Relaxed structures from a DFT study of a free-standing (0001) film of 6 cation layers cut from wurtzite (P63mc) GaN; bare

They can include metastable forms, forms that only their symmetry keeps from distorting, and reference structures, such as a clean host or a free molecule. Many lattices were held, and may come from another functional. Learned potentials proposed many of the starting structures, and made any amorphous part.

A film (6 Ga and 6 N atoms), relaxed in r2SCAN+rVV10:
12
Lattice="3.1847 0 0 1.5923 2.758 0 0 0 27.3" pbc="T T F"
N 3.185 1.837 6.991
Ga 1.593 0.918 7.325
N 1.598 0.915 9.402
Ga 3.19 1.834 9.933
N 3.19 1.834 11.95
Ga 1.597 0.915 12.519
N 1.597 0.915 14.528
Ga 3.189 1.834 15.1
N 3.188 1.835 17.108
Ga 1.596 0.916 17.682
N 1.596 0.915 19.712
Ga 3.19 1.834 20.309

A film (6 Ga and 6 N atoms), relaxed in r2SCAN+rVV10:
12
Lattice="3.1847 0 0 1.5923 2.758 0 0 0 26.6" pbc="T T F"
N 3.16 1.793 7.01
Ga 1.568 0.873 7.062
N 1.568 0.875 9.526
Ga 3.16 1.794 9.512
Ga 1.568 0.876 12.04
N 3.16 1.795 12.039
N 1.568 0.875 14.559
Ga 3.16 1.794 14.558
Ga 1.568 0.875 17.086
N 3.16 1.794 17.073
Ga 3.16 1.794 19.539
N 1.568 0.875 19.59
